Relaxed surfaces of VN (P63/mmc)

Miller indices refer to the conventional cell with roughly a = 2.7 Å, c = 10.4 Å. A slab's termination, or an adsorbate's site, needn't be the most stable one. Unless it was free, the lattice is the bulk crystal's, which may come from another functional.

A (10-10) slab (20 N and 20 V atoms), relaxed in r2SCAN:
40
Lattice="2.744 0 0 0 10.383 0 0 0 25.6499" pbc="T T F"
V 0 6.438 7.453
V 0 9.136 7.453
N 1.372 5.193 8.024
N 1.372 10.382 8.024
N 1.372 7.787 8.051
N 1.372 2.596 8.242
V 0 1.31 8.835
V 0 3.881 8.835
V 1.372 6.474 9.679
V 1.372 9.1 9.679
N 0 0.008 10.431
N 0 5.183 10.431
N 0 2.596 10.468
N 0 7.787 10.464
V 1.372 1.288 11.235
V 1.372 3.903 11.235
V 0 6.479 12.045
V 0 9.096 12.045
N 1.372 0 12.825
N 1.372 2.596 12.819
N 1.372 5.192 12.825
N 1.372 7.787 12.831
V 0 1.287 13.605
V 0 3.904 13.605
V 1.372 6.48 14.415
V 1.372 9.095 14.415
N 0 2.596 15.185
N 0 5.2 15.219
N 0 7.787 15.182
N 0 10.375 15.219
V 1.372 1.283 15.971
V 1.372 3.909 15.971
V 0 6.502 16.815
V 0 9.073 16.815
N 1.372 7.787 17.408
N 1.372 0.001 17.626
N 1.372 2.596 17.599
N 1.372 5.19 17.626
V 0 1.247 18.197
V 0 3.945 18.197

A (10-11) slab (40 N and 40 V atoms), relaxed in r2SCAN:
80
Lattice="5.4881 0 0 1.372 10.6515 0 0 0 26.1425" pbc="T T F"
N 1.371 10.606 7.4
N 2.744 2.336 8.013
N 5.486 2.497 8.051
V 1.37 6.402 8.051
V 4.119 6.388 8.089
N 2.738 5.035 8.348
V 1.345 1.046 8.382
V 4.142 1.045 8.38
N 5.497 5.058 8.38
V 1.373 9.18 8.486
V 4.117 9.071 8.697
N 2.736 7.625 8.85
V 1.376 3.575 8.865
V 4.112 3.573 8.868
N 5.497 7.625 8.861
N 2.74 10.13 9.618
N 5.493 10.131 9.618
N 1.366 1.989 10.214
N 4.121 1.99 10.215
V 2.741 5.953 10.246
V 5.492 5.957 10.255
V 2.744 0.548 10.694
V 5.488 0.537 10.703
N 1.374 4.523 10.715
N 4.115 4.526 10.717
V 2.739 8.516 10.857
V 5.494 8.516 10.857
V 2.744 3.099 11.241
V 5.488 3.096 11.237
N 1.373 7.063 11.306
N 4.116 7.064 11.31
N 1.373 9.592 11.921
N 4.115 9.591 11.927
N 2.743 1.474 12.517
N 5.488 1.475 12.519
V 1.373 5.426 12.575
V 4.115 5.427 12.574
V 1.374 0.023 12.989
V 4.114 0.021 12.991
N 2.744 4 13.068
N 5.488 4 13.075
V 1.37 7.978 13.153
V 4.118 7.98 13.151
V 1.371 2.574 13.567
V 4.117 2.574 13.568
N 2.744 6.525 13.623
N 5.489 6.527 13.626
N 2.743 9.06 14.221
N 5.489 9.061 14.216
N 1.371 0.937 14.836
N 4.117 0.937 14.833
V 2.744 4.904 14.905
V 5.488 4.901 14.901
V 1.377 10.136 15.285
V 4.11 10.136 15.285
N 1.37 3.477 15.428
N 4.117 3.475 15.425
V 2.744 7.463 15.439
V 5.488 7.453 15.448
V 2.74 2.044 15.887
V 5.491 2.048 15.896
N 1.378 6.012 15.928
N 4.111 6.011 15.928
N 1.376 8.522 16.525
N 4.111 8.521 16.524
N 2.735 0.375 17.282
N 5.496 0.376 17.293
V 1.368 4.425 17.277
V 4.12 4.427 17.274
V 5.487 9.581 17.446
V 2.743 9.472 17.657
N 2.735 2.942 17.762
N 5.494 2.966 17.795
V 1.399 6.954 17.76
V 4.09 6.955 17.762
V 1.374 1.598 18.092
V 4.113 1.613 18.054
N 2.746 5.504 18.091
N 5.488 5.665 18.129
N 2.745 8.046 18.743

A (10-13) slab (48 N and 48 V atoms), relaxed in r2SCAN:
96
Lattice="5.4881 0 0 1.372 12.5949 0 0 0 26.3143" pbc="T T F"
N 1.372 12.494 7.416
N 2.72 9.145 7.832
N 5.512 9.146 7.833
V 4.116 10.378 8.011
V 1.372 10.685 8.003
N 1.374 5.682 8.159
N 4.114 5.679 8.155
V 2.742 4.214 8.353
V 5.491 4.222 8.371
V 2.735 7.137 8.365
V 5.497 7.139 8.365
V 1.338 0.616 8.612
V 4.151 0.615 8.611
N 2.744 2.164 8.673
N 5.488 2.253 8.744
N 2.765 11.275 9.25
N 5.467 11.275 9.25
N 1.372 7.755 9.748
N 4.116 7.751 9.746
V 2.734 9.285 9.849
V 5.498 9.285 9.849
V 1.378 2.741 10.127
V 4.11 2.741 10.126
N 2.743 4.3 10.221
N 5.489 4.313 10.235
V 1.373 5.804 10.288
V 4.115 5.802 10.286
V 1.372 11.862 10.61
V 4.116 11.878 10.605
N 1.366 0.807 10.682
N 4.122 0.808 10.682
N 1.372 9.917 11.211
N 4.116 9.904 11.219
N 2.745 6.423 11.693
N 5.487 6.425 11.693
V 1.372 7.938 11.79
V 4.116 7.941 11.785
V 2.744 1.427 12.097
V 5.488 1.423 12.094
N 1.372 2.933 12.172
N 4.116 2.932 12.173
V 2.743 4.432 12.259
V 5.489 4.434 12.262
V 2.747 10.526 12.58
V 5.485 10.526 12.58
N 1.372 12.051 12.668
N 4.116 12.053 12.662
N 2.742 8.559 13.157
N 5.49 8.56 13.157
N 1.372 5.068 13.646
N 4.116 5.066 13.653
V 2.747 6.593 13.734
V 5.485 6.593 13.734
V 1.371 0.09 14.052
V 4.117 0.092 14.055
N 2.744 1.592 14.141
N 5.488 1.591 14.142
V 1.372 3.101 14.22
V 4.116 3.097 14.218
V 1.372 9.181 14.524
V 4.116 9.178 14.529
N 2.745 10.694 14.621
N 5.487 10.696 14.622
N 1.372 7.202 15.103
N 4.116 7.215 15.095
N 2.738 3.716 15.633
N 5.494 3.717 15.632
V 4.116 5.241 15.709
V 1.372 5.257 15.705
V 1.371 11.315 16.027
V 4.117 11.317 16.028
N 1.371 0.211 16.079
N 4.117 0.225 16.094
V 2.75 1.783 16.188
V 5.482 1.783 16.187
V 2.734 7.834 16.465
V 5.499 7.834 16.465
N 1.372 9.364 16.566
N 4.116 9.368 16.568
N 2.765 5.844 17.064
N 5.467 5.844 17.064
N 1.372 2.271 17.57
N 4.116 2.36 17.642
V 2.709 3.909 17.703
V 5.523 3.909 17.703
V 1.37 0.302 17.943
V 2.735 9.98 17.949
V 5.497 9.982 17.949
V 4.118 0.31 17.961
N 1.37 11.437 18.156
N 4.118 11.441 18.16
V 1.372 6.434 18.311
V 4.116 6.741 18.304
N 2.72 7.973 18.482
N 5.512 7.974 18.482
N 1.372 4.625 18.898

A (10-12) slab (20 N and 20 V atoms), relaxed in r2SCAN:
40
Lattice="2.744 0 0 0 11.4191 0 0 0 25.3639" pbc="T T F"
N 0 2.099 7.453
V 1.372 0.803 7.649
N 0 4.716 8.27
V 1.372 6.108 8.266
N 1.372 10.437 8.334
V 1.372 3.196 8.504
V 1.372 8.73 9.249
N 0 7.163 9.293
N 1.372 1.328 9.515
V 0 11.201 9.654
V 0 5.236 10.31
N 1.372 3.733 10.477
N 0 9.434 10.538
V 0 2.22 10.714
V 0 7.622 11.393
N 1.372 6.112 11.558
N 0 0.375 11.65
V 1.372 10.273 11.826
V 1.372 4.246 12.477
N 0 2.742 12.682
N 1.372 8.452 12.682
V 1.372 1.238 12.887
V 1.372 6.631 13.537
N 0 5.109 13.714
N 1.372 10.791 13.806
V 0 9.282 13.971
V 0 3.264 14.65
N 0 7.469 14.826
N 1.372 1.751 14.887
V 0 0.249 15.054
V 0 5.703 15.71
N 1.372 4.156 15.848
V 1.372 8.174 16.115
N 0 9.741 16.071
V 1.372 2.288 16.86
N 1.372 6.467 17.03
N 0 0.769 17.094
V 1.372 10.796 17.098
V 1.372 4.681 17.715
N 0 3.386 17.911

A (20-21) slab (36 N and 36 V atoms), relaxed in r2SCAN with the first 27 atoms held:
72
Lattice="2.744 0 0 1.372 20.9015 0 0 0 25.2851" pbc="T T F"
V 1.372 16.303 10.821
V 1.372 3.248 10.922
N 2.744 9.775 10.872
V 1.372 18.902 11.119
N 2.744 12.354 11.167
N 2.744 14.933 11.462
V 1.372 10.965 11.805
N 2.744 17.512 11.757
V 2.744 5.717 12.002
V 1.372 13.564 12.103
N 2.744 20.091 12.052
N 1.372 1.768 12.347
V 2.744 8.316 12.299
N 1.372 4.347 12.643
N 1.372 6.926 12.938
V 2.744 0.379 12.986
N 1.372 9.505 13.233
V 2.744 16.032 13.182
V 2.744 2.978 13.283
N 1.372 12.084 13.528
V 2.744 18.631 13.48
N 1.372 14.663 13.823
N 1.372 17.242 14.118
V 2.744 10.694 14.166
V 1.372 5.447 14.363
N 1.372 19.821 14.413
V 2.744 13.294 14.464
V 2.744 6.176 7.441
N 1.372 2.175 7.809
V 2.744 8.87 7.75
N 1.372 4.866 7.861
N 1.372 7.459 8.18
V 2.744 0.976 8.333
V 2.744 3.491 8.513
N 1.372 10.042 8.466
V 2.744 16.512 8.594
V 2.744 19.222 8.848
N 1.372 12.603 8.968
N 1.372 15.208 9.049
N 1.372 17.795 9.305
V 2.744 11.257 9.418
V 1.372 5.971 9.655
V 2.744 13.814 9.707
N 1.372 20.375 9.655
N 2.744 2.026 10.02
V 1.372 8.583 9.958
N 2.744 4.603 10.253
V 1.372 0.631 10.649
N 2.744 7.19 10.582
V 1.372 8.037 14.636
N 2.744 1.507 14.701
N 2.744 4.091 15.024
V 1.372 0.115 15.326
N 2.744 6.658 15.271
V 1.372 2.732 15.632
N 2.744 9.222 15.558
V 1.372 15.778 15.58
V 1.372 18.338 15.869
N 2.744 11.777 16.018
N 2.744 14.382 16.241
N 2.744 16.991 16.318
V 1.372 10.291 16.523
V 1.372 13.079 16.682
V 2.744 5.259 16.778
N 2.744 19.556 16.818
N 1.372 1.24 17.099
V 2.744 7.852 17.051
N 1.372 3.825 17.422
N 1.372 6.439 17.501
V 1.372 20.729 17.531
V 2.744 2.521 17.842
N 1.372 9.05 17.805

A (10-14) slab (24 N and 24 V atoms), relaxed in r2SCAN:
48
Lattice="2.744 0 0 0 14.077 0 0 0 23.9219" pbc="T T F"
V 1.372 0.352 7.387
V 0 4.026 7.478
N 1.372 5.51 7.461
N 0 1.915 7.585
N 0 9.059 7.643
N 1.372 12.529 7.555
V 0 6.946 7.867
V 1.372 10.451 7.978
V 1.372 2.314 9.033
V 0 12.854 8.998
N 1.372 0.304 9.339
N 0 3.86 9.332
N 1.372 7.362 9.314
N 0 10.88 9.373
V 1.372 5.347 9.581
V 0 8.862 9.625
V 0 0.728 10.807
V 1.372 11.283 10.818
N 1.372 2.224 11.074
N 0 5.761 11.061
N 1.372 9.266 11.097
N 0 12.786 11.107
V 0 3.706 11.359
V 1.372 7.248 11.376
V 0 9.674 12.546
V 1.372 13.215 12.563
N 0 0.621 12.848
N 1.372 4.136 12.815
N 0 7.656 12.825
N 1.372 11.16 12.861
V 1.372 2.116 13.115
V 0 5.638 13.104
V 1.372 8.059 14.297
V 0 11.575 14.341
N 1.372 6.041 14.549
N 0 2.54 14.583
N 0 9.56 14.607
N 1.372 13.061 14.59
V 0 0.53 14.889
V 1.372 4.067 14.924
V 0 6.471 15.944
V 1.372 9.975 16.055
N 1.372 0.929 16.336
N 1.372 7.863 16.279
N 0 4.393 16.367
V 1.372 12.895 16.444
V 0 2.492 16.535
N 0 11.411 16.461

A (20-23) slab (40 N and 40 V atoms), relaxed in r2SCAN with the first 29 atoms held:
80
Lattice="2.744 0 0 1.372 21.9557 0 0 0 26.3601" pbc="T T F"
N 1.372 6.594 11.213
V 1.372 16.206 11.163
N 2.744 14.731 11.494
N 2.744 0.912 11.775
V 1.372 13.255 11.825
V 1.372 18.68 12.013
N 1.372 9.049 12.056
V 2.744 21.373 12.1
V 1.372 4.842 12.287
N 2.744 17.186 12.337
N 2.744 3.367 12.618
V 1.372 1.892 12.949
N 1.372 11.504 12.899
V 1.372 7.316 13.136
V 2.744 10.01 13.224
N 2.744 19.641 13.18
V 2.744 15.434 13.411
N 2.744 5.822 13.461
N 1.372 13.959 13.742
N 1.372 0.14 14.023
V 2.744 12.484 14.073
N 2.744 8.277 14.304
V 2.744 17.908 14.26
V 1.372 20.602 14.347
V 2.744 4.07 14.535
N 1.372 16.414 14.585
N 1.372 2.595 14.866
N 2.744 10.732 15.147
V 2.744 1.12 15.197
N 2.744 2.203 7.463
V 1.372 0.931 7.783
V 1.372 6.247 7.907
N 2.744 4.869 8.051
V 1.372 3.388 8.414
N 1.372 12.891 8.563
N 2.744 21.176 8.646
V 1.372 8.875 8.742
V 2.744 11.604 8.812
N 2.744 7.383 8.853
V 2.744 16.897 9.044
N 1.372 15.516 9.185
V 2.744 14.027 9.531
N 1.372 1.647 9.585
V 2.744 19.569 9.744
N 2.744 9.838 9.77
V 2.744 0.117 9.869
V 2.744 5.598 10.038
N 1.372 18.022 9.979
N 1.372 4.129 10.338
V 2.744 2.651 10.702
N 2.744 12.259 10.684
V 2.744 8.088 10.897
N 1.372 20.401 10.942
V 1.372 10.758 10.994
V 2.744 6.544 15.359
N 1.372 18.879 15.418
V 1.372 9.252 15.458
N 1.372 5.056 15.681
V 1.372 14.671 15.662
N 2.744 13.193 16.025
V 1.372 11.719 16.327
N 1.372 21.259 16.382
N 1.372 7.511 16.51
V 1.372 17.206 16.492
V 2.744 19.71 16.614
V 1.372 3.355 16.847
N 2.744 15.675 16.776
N 2.744 1.804 17.173
V 1.372 0.432 17.312
N 1.372 9.918 17.523
V 1.372 5.839 17.668
V 2.744 8.348 17.683
N 2.744 18.101 17.714
N 2.744 4.356 17.805
V 2.744 13.927 17.95
N 1.372 12.444 18.317
V 2.744 11.067 18.448
V 2.744 16.388 18.578
N 2.744 6.851 18.66
N 1.372 15.117 18.898
